Crystal record: K2AgAuH6 (I4/mmm)

K2AgAuH6 was modelled from KAuH3 (I4/mmm; itself a constructed crystal) by replacing 50% of the Au by Ag in an ordered pattern.

How was it computed?
We optimised the atoms and lattice with plane-wave HSE06 in our DFT code, keeping the symmetry. We then ran MS2 (GPAW) on the result. For comparison we relaxed it with r2SCAN (our DFT code) and the machine-learned potential PET-MAD-S 1.6.

Computing times, on virtual CPUs of a shared Intel Xeon server
Method | k-points | One run
HSE06 (our DFT code) | 7×7×7 | 87 s on 6 CPUs
r2SCAN (our DFT code) | 7×7×7 | 88 s on 1 CPU
MS2 (GPAW) | 7×7×7 | not given
MN15-L (VASP) | 7×7×7 | not given
DD-r2SCANH (our DFT code) | 4×4×4 | 88 s on 2 CPUs
PET-MAD-S 1.6 | n/a | under 1 s on 1 CPU
One run is the wall time to compute the 10-atom cell from scratch, at fixed geometry with those k-points, plus any analysis of its bands, orbitals and charges, which differs between methods. One run of DD-r2SCANH (our DFT code) leaves out the run for its permittivity.

What does the calculation predict?
Property | Method and value
Band gap (eV) | HSE06 gives 2.62, r2SCAN gives 1.70, MS2 gives 1.96
Formation energy (eV/atom) | HSE06 gives −0.122, r2SCAN gives −0.168, PET-MAD-S 1.6 gives −0.149
Volume per atom (Å³) | HSE06 gives 15.14, r2SCAN gives 14.31, PET-MAD-S 1.6 gives 13.89
Bulk modulus (GPa) | PET-MAD-S 1.6 gives 23
Harmonic-mean electron mass (m_e) | r2SCAN gives 0.346
Harmonic-mean hole mass (m_e) | r2SCAN gives 0.28
Shear modulus (GPa) | PET-MAD-S 1.6 gives 19
Debye temperature from elasticity (K) | PET-MAD-S 1.6 gives 278

Local-orbital PBEsol in the program SIESTA disagrees on the band gap, giving 1.03 eV.

What is known of its stability?
At 0 K, HSE06 finds no imaginary vibration at the zone centre. Its HSE06 energy of mixing from KAuH3 and KAgH3 in the I4/mmm structure is −40 meV/atom.

Where are the atoms?
Tetragonal, I4/mmm (No. 139), with a = 5.826 Å, c = 8.921 Å
H 4e (0, 0, 0.193), 8h (0.300, 0.300, 0)
K 4d (0, 1/2, 1/4)
Ag 2a (0, 0, 0)
Au 2b (0, 0, 1/2)